Relaxed crystal structures

Sr2BiRuO6 (C2/m), relaxed in r2SCAN+rVV10:
{"group": "C2/m", "cell": {"a": 9.976, "b": 5.796, "c": 5.927, "beta": 124.29}, "sites": [["Sr", "4i", 0.2448, 0, 0.7303], ["Bi", "2a", 0, 0, 0], ["Ru", "2d", 0, 0.5, 0.5], ["O", "4i", 0.2738, 0, 0.1783], ["O", "8j", 0.0554, 0.2641, 0.3292]]}

Ca2BiCrO6 (Cmc21), relaxed in r2SCAN+rVV10:
{"group": "Cmc2_1", "cell": {"a": 8.832, "b": 11.704, "c": 5.528}, "sites": [["Ca", "8b", 0.195, 0.1046, 0], ["Bi", "4a", 0, 0.4076, 0.0161], ["Cr", "4a", 0, 0.1849, 0.4537], ["O", "4a", 0, 0.0484, 0.3412], ["O", "4a", 0, 0.1856, 0.7598], ["O", "8b", 0.1523, 0.4948, 0.7541], ["O", "8b", 0.1532, 0.248, 0.3238]]}

Ca2BiVO6 (Cmc21), relaxed in r2SCAN+rVV10:
{"group": "Cmc2_1", "cell": {"a": 8.827, "b": 11.808, "c": 5.537}, "sites": [["Ca", "8b", 0.1958, 0.1058, 0], ["Bi", "4a", 0, 0.4085, 0.0136], ["V", "4a", 0, 0.1834, 0.4541], ["O", "4a", 0, 0.0503, 0.3297], ["O", "4a", 0, 0.1857, 0.764], ["O", "8b", 0.153, 0.4958, 0.7534], ["O", "8b", 0.1565, 0.2469, 0.3327]]}

BiMgCrO5 (P21/c), relaxed in r2SCAN+rVV10:
{"group": "P2_1/c", "cell": {"a": 5.253, "b": 11.56, "c": 7.74, "beta": 112.8}, "sites": [["Bi", "4e", 0.0699, 0.0972, 0.1813], ["Mg", "4e", 0.4495, 0.08, 0.8244], ["Cr", "4e", 0.192, 0.6492, 0.9746], ["O", "4e", 0.149, 0.1739, 0.6296], ["O", "4e", 0.2365, 0.0258, 0.9828], ["O", "4e", 0.2695, 0.5745, 0.177], ["O", "4e", 0.2956, 0.5687, 0.8286], ["O", "4e", 0.3212, 0.7138, 0.5134]]}

BiMg2FeO6 (R3), relaxed in r2SCAN+rVV10:
{"group": "R3", "cell": {"a": 5.218, "c": 14.015}, "sites": [["Bi", "3a", 0, 0, 0], ["Mg", "3a", 0, 0, 0.2087], ["Mg", "3a", 0, 0, 0.7092], ["Fe", "3a", 0, 0, 0.4977], ["O", "9b", 0.0113, 0.6982, 0.1048], ["O", "9b", 0.0402, 0.3711, 0.269]]}

Bi4MnFe3O12 (P1), relaxed in r2SCAN+rVV10:
{"group": "P1", "cell": {"a": 5.546, "b": 5.614, "c": 9.535, "alpha": 88.71, "beta": 73.34, "gamma": 60.48}, "sites": [["Bi", "1a", 0, 0, 0], ["Bi", "1a", 0.0014, 0.5111, 0.5023], ["Bi", "1a", 0.4942, 0.2604, 0.7534], ["Bi", "1a", 0.5159, 0.7393, 0.2526], ["Mn", "1a", 0.849, 0.0824, 0.3589], ["Fe", "1a", 0.328, 0.3325, 0.1145], ["Fe", "1a", 0.3268, 0.8444, 0.6137], ["Fe", "1a", 0.8219, 0.5929, 0.8648], ["O", "1a", 0.1172, 0.1356, 0.1976], ["O", "1a", 0.1427, 0.0034, 0.4592], ["O", "1a", 0.1275, 0.6512, 0.7015], ["O", "1a", 0.1356, 0.1731, 0.7598], ["O", "1a", 0.1332, 0.4968, 0.9693], ["O", "1a", 0.1526, 0.6383, 0.2677], ["O", "1a", 0.6328, 0.5022, 0.4479], ["O", "1a", 0.6243, 0.6304, 0.7216], ["O", "1a", 0.6256, 0.9761, 0.954], ["O", "1a", 0.6462, 0.0951, 0.2239], ["O", "1a", 0.6529, 0.9627, 0.514], ["O", "1a", 0.642, 0.4352, 0.0129]]}

Ca2BiCrO6 (P21/c), relaxed in r2SCAN+rVV10:
{"group": "P2_1/n", "cell": {"a": 5.463, "b": 5.64, "c": 7.808, "beta": 90.54}, "sites": [["Ca", "4e", 0.984, 0.0572, 0.2513], ["Bi", "2c", 0.5, 0, 0.5], ["Cr", "2b", 0.5, 0, 0], ["O", "4e", 0.1055, 0.4626, 0.2587], ["O", "4e", 0.6889, 0.2918, 0.0553], ["O", "4e", 0.7057, 0.3058, 0.4453]]}
